Relaxed structures from a DFT study of an N vacancy near the interface of Si3N4 on Si(001)

They can include metastable forms and reference structures, such as a clean host or a free molecule. Learned potentials proposed many of the starting structures, and made any amorphous part.

A periodic cell (H18N71Si163, charge +1), relaxed in r2SCAN:
252
Lattice="11.5491 0 0 0 11.5491 0 0.5542 0.4135 28.1478" pbc="T T T"
Si 6.51 8.886 0.005
H 7.405 2.537 0.097
N 6.958 3.464 0.077
N 11.443 5.182 0.055
N 6.549 10.586 0.138
H 6.449 6.383 0.229
H 0.212 6.08 0.398
N 4.118 3.738 0.492
N 4.203 0.249 0.583
Si 9.728 0.464 0.792
Si 9.907 4.685 0.902
Si 9.693 8.469 0.918
Si 2.514 3.516 1.262
Si 5.721 3.729 1.254
Si 2.895 7.743 1.348
Si 2.589 11.552 1.269
Si 5.689 11.389 1.434
Si 5.27 7.843 1.655
Si 9.971 2.421 2.172
Si 2.177 5.714 2.381
Si 9.799 6.435 2.379
Si 9.636 10.202 2.452
Si 6.047 1.877 2.63
Si 5.904 5.768 2.572
Si 2.19 9.651 2.579
Si 2.279 1.813 2.756
Si 5.736 9.693 2.994
Si 8.087 2.16 3.749
Si 0.201 6.046 3.709
Si 0.105 9.88 3.748
Si 0.185 2.149 3.783
Si 7.914 6.043 3.789
Si 3.99 5.767 3.938
Si 7.859 9.862 3.967
Si 4.175 1.925 4.084
Si 3.843 9.751 4.252
Si 0.193 4.102 5.117
Si 7.959 4.077 5.136
Si 0.185 7.927 5.139
Si 0.162 0.218 5.188
Si 7.874 7.889 5.247
Si 7.928 0.271 5.25
Si 4.062 3.916 5.334
Si 3.965 7.711 5.342
Si 4.012 0.127 5.528
Si 9.848 4.057 6.537
Si 9.83 0.173 6.625
Si 2.068 4.023 6.576
Si 6.042 4.032 6.575
Si 2.029 7.846 6.623
Si 5.951 7.843 6.61
Si 9.828 7.857 6.558
Si 2.007 0.206 6.695
Si 6.032 0.187 6.697
Si 9.826 2.148 7.931
Si 9.826 5.951 7.948
Si 5.989 2.147 7.991
Si 2.038 2.15 7.998
Si 2.059 5.929 7.965
Si 5.979 5.934 7.968
Si 2.071 9.768 7.98
Si 5.984 9.757 7.986
Si 9.82 9.759 7.965
Si 7.919 2.149 9.324
Si 4.013 2.152 9.296
Si 7.895 5.949 9.32
Si 11.722 5.93 9.349
Si 4.014 5.954 9.289
Si 7.894 9.735 9.349
Si 4.024 9.774 9.309
Si 11.693 2.15 9.364
Si 11.727 9.738 9.363
Si 4.018 0.185 10.597
Si 7.895 0.181 10.604
Si 11.721 0.171 10.629
Si 3.999 4.066 10.682
Si 7.884 4.064 10.719
Si 4.016 7.844 10.701
Si 7.874 7.816 10.749
Si 11.721 4.059 10.753
Si 11.736 7.812 10.757
Si 5.951 0.221 11.919
Si 2.105 0.205 11.96
Si 5.914 4.078 12.043
Si 9.802 11.667 11.962
Si 2.115 4.074 12.104
Si 9.799 4.066 12.093
Si 2.126 7.827 12.133
Si 5.915 7.826 12.105
Si 9.801 7.776 12.109
Si 5.88 2.12 13.313
Si 9.806 2.051 13.261
Si 9.797 9.755 13.343
Si 2.078 9.858 13.331
Si 5.969 9.872 13.276
Si 2.143 2.098 13.362
Si 2.144 5.921 13.609
Si 5.873 5.903 13.559
Si 9.803 5.91 13.592
Si 7.856 2.005 14.52
Si 11.718 2.024 14.597
Si 4.043 10.034 14.58
Si 7.864 9.731 14.66
Si 11.704 9.781 14.702
Si 4.026 2.18 14.796
Si 7.807 5.833 14.907
Si 11.759 5.916 14.986
Si 4.025 5.91 15.125
Si 7.848 11.703 15.914
Si 4.112 8.217 15.956
Si 11.633 11.721 16.015
Si 7.875 3.729 16.06
Si 11.694 3.788 16.107
Si 7.764 7.855 16.118
Si 4.012 0.285 16.158
Si 11.83 7.978 16.225
Si 3.996 3.769 16.592
H 9.598 9.787 17.126
Si 9.675 0.673 17.279
Si 9.776 3.142 17.3
Si 9.729 8.295 17.275
Si 5.907 8.509 17.434
Si 2.34 8.677 17.369
Si 6.048 11.668 17.4
Si 1.965 11.785 17.411
Si 6.215 3.16 17.629
Si 1.771 3.276 17.736
N 6.077 10.096 18.183
N 2.091 10.236 18.254
N 6.367 1.506 18.473
N 1.551 1.626 18.512
N 2.745 7.425 18.521
H 6.368 6.599 18.724
N 5.654 7.322 18.678
N 9.771 3.946 18.918
N 6.679 4.26 18.943
H 11.559 7.171 18.885
H 6.813 10.05 18.9
N 1.287 4.466 18.966
N 3.983 5.07 19.35
Si 4.169 6.806 19.333
N 11.1 9.892 19.434
Si 9.884 11.143 19.397
Si 1.333 7.33 19.515
Si 9.807 8.698 19.574
Si 8.221 4.024 19.764
Si 11.291 4.215 19.784
Si 1.213 10.14 19.767
Si 0.699 1.355 20.074
Si 5.331 4.242 20.085
N 8.713 10.044 20.101
Si 6.452 1.655 20.231
Si 2.453 4.896 20.21
N 10.581 0.842 20.303
H 9.96 1.644 20.365
N 1.6 8.726 20.54
N 5.087 2.648 20.646
N 11.934 2.893 20.734
N 7.802 2.625 20.776
N 1.739 6.33 20.789
N 1.534 11.523 20.796
H 4.018 10.24 20.882
N 9.32 7.752 20.968
N 8.377 5.054 21.133
N 4.159 7.175 21.1
H 6.144 8.615 21.092
N 10.938 5.094 21.271
H 6.53 5.754 21.406
N 5.992 0.505 21.483
N 5.76 5.102 21.491
Si 2.591 7.722 21.482
Si 8.366 9.176 21.58
N 3.089 4.373 21.741
Si 9.583 6.157 21.666
N 6.643 9.181 21.78
N 3.977 10.403 21.892
Si 4.854 1.722 22.074
Si 11.189 3.577 22.11
Si 4.307 5.708 22.1
Si 8.109 3.681 22.181
Si 2.618 11.475 22.174
N 3.14 1.571 22.317
H 11.723 8.516 22.255
Si 5.707 10.534 22.327
N 9.668 3.035 22.679
Si 2.499 3.126 22.764
H 10.986 11.555 22.809
N 11.452 7.923 23.03
N 2.508 8.08 23.073
N 0.819 3.108 23.248
N 9.08 9.479 23.195
N 9.359 6.46 23.405
N 7.391 4.303 23.643
N 5.463 1.933 23.744
N 2.019 10.869 23.736
Si 9.693 1.793 23.839
N 4.459 5.805 23.812
Si 9.988 8.064 23.82
N 10.793 11.833 23.78
N 8.284 0.835 23.87
Si 1.242 7.431 23.953
N 6.084 10.787 24.03
N 1.582 5.812 24.174
Si 2.694 9.298 24.245
Si 9.102 10.884 24.224
N 3.173 3.505 24.274
H 4.517 7.999 24.283
Si 6.633 0.826 24.436
Si 5.977 5.141 24.409
Si 8.382 5.518 24.456
H 0.838 5.299 24.647
Si 3.077 5.19 24.715
N 4.278 8.9 24.683
N 6.962 6.451 24.826
Si 0.874 11.655 24.788
Si 4.548 2.768 24.91
Si 0.536 2.856 24.908
N 10.402 2.482 25.17
N 1.546 8.484 25.313
Si 5.407 9.881 25.41
N 1.444 1.579 25.538
N 10.404 8.388 25.5
N 5.441 4.07 25.651
N 8.745 10.589 25.861
N 11.96 4.187 25.956
N 9.084 4.967 25.95
Si 7.223 7.497 26.12
N 11.954 10.79 26.118
N 6.619 0.984 26.179
Si 10.28 3.793 26.225
Si 11.815 9.088 26.242
Si 8.977 8.898 26.305
N 4.404 10.981 26.265
N 4.031 2.187 26.531
N 3.052 5.13 26.465
N 6.314 8.913 26.553
H 3.692 10.511 26.815
Si 5.076 0.786 27.03
Si 2.301 1.824 27.043
Si 4.371 4.092 26.989
Si 8.026 11.799 27.034
Si 1.481 4.68 27.186
N 7.311 6.435 27.48
H 10.162 3.346 27.61
Si 8.463 5.17 27.61
N 9.089 1.23 27.816
Si 12.013 11.121 27.828
N 2.049 3.276 28.026
N 8.819 8.883 28.028
N 11.627 9.308 27.998
N 2.075 11.955 28.01
H 3.092 8.31 28.053

A periodic cell (H18N71Si163, charge +1), relaxed in HSE06:
252
Lattice="11.5491 0 0 0 11.5491 0 0.5542 0.4135 28.1478" pbc="T T T"
H 7.357 2.501 0.005
N 7.011 3.467 0.049
N 11.529 5.108 0.066
Si 6.534 8.897 0.059
N 6.541 10.589 0.12
H 0.247 6.045 0.337
N 4.191 3.989 0.36
N 4.172 0.196 0.573
Si 9.724 0.458 0.79
Si 10.026 4.609 0.926
Si 9.722 8.465 0.951
Si 2.638 3.517 1.064
Si 5.748 3.783 1.181
Si 2.554 11.533 1.23
Si 2.851 7.733 1.359
Si 5.654 11.387 1.422
Si 5.23 7.8 1.603
Si 10.006 2.396 2.179
Si 2.199 5.657 2.334
Si 9.833 6.401 2.363
Si 5.944 5.77 2.522
Si 9.646 10.206 2.464
Si 2.326 1.86 2.645
Si 6.025 1.902 2.562
Si 2.181 9.655 2.579
Si 5.738 9.668 2.951
Si 0.247 2.164 3.744
Si 8.074 2.165 3.703
Si 0.242 6.045 3.69
Si 7.932 6.048 3.767
Si 0.114 9.878 3.758
Si 4.019 5.757 3.891
Si 4.177 1.927 4.038
Si 7.854 9.85 3.954
Si 3.853 9.734 4.227
Si 0.209 4.102 5.099
Si 7.961 4.074 5.109
Si 0.201 7.919 5.132
Si 0.196 0.234 5.164
Si 7.925 0.278 5.216
Si 7.889 7.884 5.237
Si 4.072 3.914 5.302
Si 3.976 7.692 5.313
Si 4.027 0.127 5.487
Si 9.854 4.053 6.512
Si 9.842 7.851 6.549
Si 9.842 0.183 6.585
Si 2.084 4.022 6.558
Si 6.047 4.027 6.554
Si 2.048 7.839 6.61
Si 5.958 7.836 6.59
Si 2.031 0.201 6.677
Si 6.038 0.188 6.674
Si 9.831 2.147 7.912
Si 9.831 5.942 7.935
Si 9.832 9.767 7.939
Si 2.052 2.147 7.981
Si 5.996 2.145 7.975
Si 2.069 5.923 7.956
Si 5.985 5.928 7.953
Si 2.086 9.764 7.965
Si 5.992 9.755 7.964
Si 4.022 2.149 9.287
Si 7.925 2.145 9.312
Si 11.701 2.144 9.346
Si 4.024 5.95 9.281
Si 7.901 5.942 9.31
Si 11.727 5.924 9.337
Si 0.186 9.738 9.346
Si 7.904 9.735 9.329
Si 4.036 9.77 9.298
Si 4.025 0.181 10.59
Si 7.9 0.177 10.596
Si 11.726 0.168 10.619
Si 4.007 4.062 10.677
Si 7.888 4.059 10.713
Si 11.726 4.052 10.742
Si 4.023 7.841 10.694
Si 7.88 7.815 10.736
Si 11.739 7.811 10.745
Si 5.956 0.214 11.917
Si 2.109 0.2 11.953
Si 5.919 4.073 12.043
Si 9.807 11.663 11.957
Si 2.12 4.069 12.097
Si 9.804 4.061 12.088
Si 2.129 7.823 12.124
Si 5.922 7.823 12.101
Si 9.804 7.775 12.103
Si 9.811 2.046 13.261
Si 5.882 2.112 13.315
Si 9.797 9.753 13.345
Si 2.077 9.854 13.328
Si 5.972 9.867 13.28
Si 2.146 2.093 13.358
Si 2.143 5.917 13.603
Si 5.878 5.901 13.559
Si 9.804 5.906 13.589
Si 7.859 1.999 14.522
Si 11.723 2.021 14.599
Si 4.041 10.025 14.582
Si 7.864 9.73 14.67
Si 11.706 9.777 14.704
Si 4.024 2.17 14.797
Si 7.81 5.828 14.913
Si 11.761 5.913 14.986
Si 4.022 5.903 15.123
Si 7.847 11.705 15.927
Si 4.1 8.211 15.965
Si 11.64 11.719 16.019
Si 7.865 3.717 16.067
Si 11.694 3.784 16.113
Si 7.764 7.854 16.129
Si 4.008 0.275 16.164
Si 11.83 7.976 16.231
Si 3.988 3.761 16.591
H 9.608 9.8 17.135
Si 9.684 0.672 17.279
Si 9.772 3.139 17.303
Si 9.733 8.305 17.283
Si 5.896 8.505 17.441
Si 2.331 8.68 17.388
Si 6.041 11.666 17.412
Si 1.964 11.784 17.427
Si 6.199 3.144 17.641
Si 1.767 3.277 17.753
N 6.082 10.091 18.181
N 2.086 10.238 18.275
N 6.338 1.501 18.497
N 1.555 1.625 18.524
N 2.73 7.428 18.54
H 6.345 6.605 18.742
N 5.629 7.322 18.686
N 9.76 3.948 18.915
N 6.664 4.248 18.946
H 11.555 7.191 18.904
H 6.823 10.044 18.888
N 1.284 4.472 18.981
N 3.971 5.07 19.378
Si 4.149 6.808 19.354
Si 9.902 11.137 19.394
Si 1.331 7.333 19.543
N 11.111 9.884 19.456
Si 9.814 8.697 19.587
Si 8.211 4.017 19.76
Si 11.277 4.22 19.785
Si 1.222 10.143 19.797
Si 0.708 1.356 20.087
Si 5.326 4.242 20.098
N 8.722 10.046 20.093
Si 2.443 4.888 20.241
N 10.595 0.831 20.306
Si 6.428 1.672 20.256
H 9.978 1.634 20.366
N 1.603 8.726 20.569
N 5.077 2.661 20.689
N 11.914 2.898 20.721
N 7.796 2.626 20.777
N 1.733 6.327 20.817
N 1.549 11.53 20.829
H 3.984 10.189 20.933
N 9.3 7.759 20.982
N 8.365 5.051 21.124
N 4.146 7.178 21.121
H 6.109 8.632 21.096
N 10.92 5.1 21.276
H 6.534 5.765 21.396
N 5.992 0.546 21.54
N 5.769 5.112 21.49
Si 2.579 7.716 21.518
Si 8.344 9.191 21.562
Si 9.554 6.156 21.678
N 3.097 4.362 21.771
N 6.624 9.211 21.757
N 3.981 10.404 21.93
Si 11.192 3.579 22.105
Si 4.307 5.699 22.093
Si 4.869 1.769 22.156
Si 8.117 3.681 22.175
Si 2.63 11.48 22.223
H 11.648 8.572 22.338
Si 5.702 10.564 22.32
N 3.156 1.574 22.386
N 9.671 3.041 22.673
Si 2.518 3.131 22.831
H 10.936 11.564 22.775
N 11.37 7.938 23.076
N 2.471 8.083 23.114
N 0.826 3.097 23.224
N 9.013 9.503 23.196
N 9.268 6.466 23.413
N 7.413 4.293 23.645
Si 9.689 1.812 23.84
N 5.455 2.016 23.816
N 4.478 5.793 23.79
Si 9.872 8.067 23.815
N 2.021 10.836 23.781
N 10.754 11.819 23.752
N 8.262 0.873 23.873
Si 1.18 7.416 23.95
N 6.084 10.79 24.031
N 1.563 5.801 24.089
H 4.483 7.934 24.206
Si 9.085 10.927 24.203
Si 2.675 9.259 24.32
N 3.115 3.523 24.388
Si 5.985 5.061 24.379
Si 6.605 0.868 24.455
Si 8.388 5.483 24.534
H 0.844 5.248 24.55
Si 3.067 5.234 24.703
N 4.302 8.778 24.742
Si 0.823 11.622 24.781
Si 0.584 2.836 24.883
N 6.965 6.315 25.024
Si 4.496 2.773 25.094
N 10.443 2.474 25.15
N 1.411 8.461 25.326
Si 5.567 9.729 25.329
N 1.398 1.519 25.515
N 10.097 8.369 25.536
N 5.364 4.144 25.699
N 12.035 4.181 25.912
N 8.721 10.693 25.859
N 9.174 4.913 25.965
N 11.823 10.762 26.087
N 6.601 0.979 26.188
Si 10.376 3.764 26.22
Si 11.644 9.067 26.232
N 3.985 1.732 26.338
N 3.037 5.455 26.437
N 6.875 8.729 26.355
Si 8.751 9.071 26.372
N 4.719 10.577 26.506
Si 6.508 6.896 26.558
Si 5.071 0.607 27.013
Si 2.371 1.75 26.955
Si 4.7 5.18 26.96
H 4.059 10.031 27.041
Si 7.996 11.871 27.042
Si 1.577 4.691 27.125
H 10.283 3.282 27.601
Si 8.646 5.082 27.661
N 7.695 6.485 27.718
Si 11.982 11.114 27.793
N 9.062 1.26 27.853
N 2.186 3.264 27.869
N 11.58 9.295 27.979
N 2.035 11.916 27.978
H 8.212 7.249 28.139
H 3.053 8.315 28.063
N 8.813 8.903 28.073

A periodic cell (H18N71Si163, net moment 1 μB), relaxed in HSE06:
252
Lattice="11.5491 0 0 0 11.5491 0 0.5542 0.4135 28.1478" pbc="T T T"
H 7.321 2.496 0.031
Si 6.504 8.868 0.022
N 6.963 3.458 0.061
N 11.472 5.068 0.083
N 6.545 10.559 0.134
H 0.134 6.041 0.266
N 4.144 4.029 0.394
N 4.158 0.189 0.582
Si 9.7 0.444 0.804
Si 9.673 8.443 0.948
Si 9.978 4.581 0.958
Si 2.6 3.518 1.082
Si 5.705 3.785 1.191
Si 2.546 11.536 1.246
Si 2.822 7.729 1.366
Si 5.644 11.367 1.414
Si 5.205 7.795 1.593
Si 9.979 2.377 2.2
Si 2.158 5.659 2.342
Si 9.795 6.39 2.376
Si 5.914 5.772 2.527
Si 9.606 10.188 2.467
Si 5.998 1.892 2.56
Si 2.16 9.654 2.588
Si 2.31 1.86 2.663
Si 5.712 9.655 2.949
Si 8.043 2.162 3.711
Si 0.208 6.05 3.699
Si 0.228 2.162 3.756
Si 7.898 6.047 3.778
Si 0.085 9.875 3.756
Si 3.986 5.759 3.894
Si 7.822 9.846 3.962
Si 4.161 1.928 4.05
Si 3.833 9.733 4.233
Si 0.187 4.106 5.105
Si 7.935 4.073 5.116
Si 0.177 7.923 5.138
Si 0.172 0.231 5.167
Si 7.898 0.276 5.221
Si 7.864 7.883 5.246
Si 4.053 3.919 5.308
Si 3.954 7.692 5.319
Si 4.006 0.126 5.494
Si 9.833 4.057 6.515
Si 9.819 0.188 6.588
Si 2.064 4.028 6.562
Si 6.026 4.033 6.562
Si 2.026 7.846 6.614
Si 5.936 7.84 6.598
Si 9.82 7.858 6.554
Si 2.009 0.203 6.68
Si 6.017 0.192 6.682
Si 9.813 2.152 7.915
Si 9.814 5.948 7.936
Si 9.813 9.775 7.943
Si 2.034 2.152 7.984
Si 5.977 2.151 7.981
Si 2.051 5.931 7.959
Si 5.968 5.934 7.96
Si 2.068 9.77 7.971
Si 5.974 9.76 7.97
Si 4.004 2.158 9.292
Si 7.909 2.155 9.316
Si 11.683 2.154 9.35
Si 11.709 5.934 9.34
Si 4.006 5.96 9.285
Si 7.887 5.952 9.312
Si 7.888 9.745 9.334
Si 4.019 9.78 9.303
Si 11.717 9.749 9.351
Si 4.013 0.19 10.594
Si 7.887 0.188 10.6
Si 11.711 0.18 10.625
Si 3.993 4.074 10.68
Si 7.876 4.071 10.715
Si 11.71 4.064 10.745
Si 7.869 7.825 10.737
Si 11.722 7.822 10.747
Si 4.01 7.851 10.697
Si 5.945 0.229 11.92
Si 2.098 0.212 11.955
Si 5.908 4.09 12.042
Si 9.792 11.678 11.964
Si 2.106 4.085 12.098
Si 9.791 4.077 12.093
Si 2.115 7.837 12.122
Si 5.913 7.835 12.099
Si 9.79 7.79 12.109
Si 5.875 2.132 13.313
Si 9.798 2.064 13.267
Si 2.064 9.865 13.328
Si 5.968 9.878 13.276
Si 2.138 2.108 13.355
Si 9.784 9.768 13.353
Si 2.132 5.936 13.602
Si 5.873 5.918 13.56
Si 9.793 5.923 13.595
Si 7.846 2.027 14.53
Si 11.718 2.033 14.594
Si 4.036 10.033 14.569
Si 7.852 9.75 14.681
Si 11.695 9.792 14.709
Si 4.018 2.197 14.792
Si 7.801 5.849 14.923
Si 11.752 5.934 14.987
Si 4.016 5.928 15.116
Si 7.837 11.732 15.931
Si 4.101 8.23 15.967
Si 11.632 11.737 16.02
Si 4.006 0.286 16.133
Si 7.857 3.742 16.083
Si 11.705 3.799 16.1
Si 7.761 7.876 16.143
Si 11.821 7.994 16.239
Si 3.987 3.805 16.577
H 9.6 9.818 17.125
Si 9.675 0.689 17.283
Si 9.787 3.159 17.292
Si 9.728 8.328 17.304
Si 2.333 8.695 17.387
Si 6.019 11.706 17.403
Si 1.98 11.798 17.401
Si 5.89 8.536 17.453
Si 6.167 3.203 17.655
Si 1.793 3.312 17.735
N 6.072 10.131 18.176
N 2.096 10.258 18.256
N 6.268 1.549 18.482
N 1.618 1.648 18.482
N 2.736 7.439 18.529
N 5.624 7.369 18.71
H 6.339 6.65 18.763
N 9.796 3.994 18.884
N 6.65 4.321 18.948
N 1.316 4.524 18.943
H 11.556 7.189 18.879
H 6.809 10.089 18.887
N 3.995 5.101 19.413
Si 4.146 6.84 19.381
N 11.124 9.897 19.428
Si 9.924 11.159 19.396
Si 1.328 7.336 19.524
Si 9.818 8.719 19.615
Si 8.221 4.058 19.691
Si 11.318 4.243 19.772
Si 1.234 10.163 19.787
Si 0.784 1.371 20.051
N 8.752 10.078 20.124
N 10.674 0.871 20.217
Si 6.423 1.7 20.244
Si 5.358 4.315 20.173
Si 2.455 4.901 20.255
H 10.056 1.648 20.416
N 1.595 8.735 20.536
N 7.842 2.615 20.637
N 5.132 2.731 20.746
N 0.503 2.925 20.666
N 1.721 6.338 20.807
N 1.6 11.544 20.812
H 4 10.238 20.91
N 9.294 7.763 20.988
H 6.131 8.694 21.034
N 8.394 5.035 21.108
N 4.118 7.219 21.138
N 10.94 5.058 21.288
N 6.004 0.577 21.539
H 6.512 5.882 21.5
Si 2.543 7.74 21.515
N 5.768 5.207 21.577
Si 8.353 9.223 21.6
Si 9.585 6.152 21.697
N 6.628 9.238 21.736
N 3.102 4.397 21.795
N 3.996 10.417 21.913
Si 8.335 3.576 22.019
Si 11.261 3.483 22.06
Si 4.902 1.804 22.193
Si 4.264 5.766 22.157
Si 2.659 11.496 22.243
Si 5.708 10.581 22.316
N 3.184 1.598 22.381
N 9.806 2.748 22.407
H 11.586 8.682 22.433
Si 2.535 3.144 22.846
H 10.993 11.59 22.844
N 11.3 7.925 23.041
N 2.4 8.102 23.104
N 0.854 3.074 23.223
N 8.977 9.541 23.225
N 9.239 6.44 23.426
N 8.053 3.815 23.742
Si 9.814 8.084 23.82
N 2.096 10.857 23.816
N 8.242 0.942 23.936
N 5.447 2.005 23.861
Si 9.148 2.406 23.948
N 4.284 5.971 23.869
Si 1.109 7.431 23.935
N 10.878 11.532 23.853
N 6.058 10.786 24.032
N 1.438 5.806 24.102
Si 9.22 11.052 24.217
H 4.411 7.869 24.287
Si 2.655 9.258 24.319
N 3.117 3.559 24.396
Si 5.744 5.075 24.37
Si 6.592 0.848 24.487
H 0.703 5.262 24.54
Si 8.419 5.351 24.533
Si 2.938 5.268 24.733
N 4.269 8.77 24.746
Si 0.801 11.559 24.791
Si 0.498 2.786 24.852
N 6.955 6.166 24.95
N 10.341 2.579 25.088
Si 4.47 2.779 25.114
N 1.373 8.459 25.312
Si 5.543 9.714 25.311
N 1.317 1.502 25.543
N 10.08 8.373 25.541
N 5.292 4.151 25.767
N 12.037 4.132 25.913
N 8.737 10.731 25.868
N 9.19 4.946 26.037
N 6.571 0.967 26.223
N 11.88 10.732 26.158
N 3.937 1.709 26.336
Si 10.391 3.789 26.265
N 6.868 8.698 26.302
Si 8.741 9.104 26.343
Si 11.626 9.055 26.25
N 2.961 5.475 26.472
Si 6.502 6.845 26.475
N 4.73 10.55 26.529
Si 5.035 0.596 27.014
Si 2.321 1.738 26.954
Si 4.634 5.203 26.979
H 4.016 10.018 27.005
Si 1.537 4.662 27.143
Si 7.986 11.864 27.051
H 10.32 3.272 27.637
Si 8.601 5.079 27.692
N 7.629 6.47 27.707
Si 11.983 11.083 27.836
N 9.031 1.27 27.885
N 2.16 3.25 27.896
H 8.188 7.258 28.033
N 8.782 8.873 28.048
N 11.555 9.254 28.014
N 2.017 11.918 28.016
H 3.016 8.315 28.074
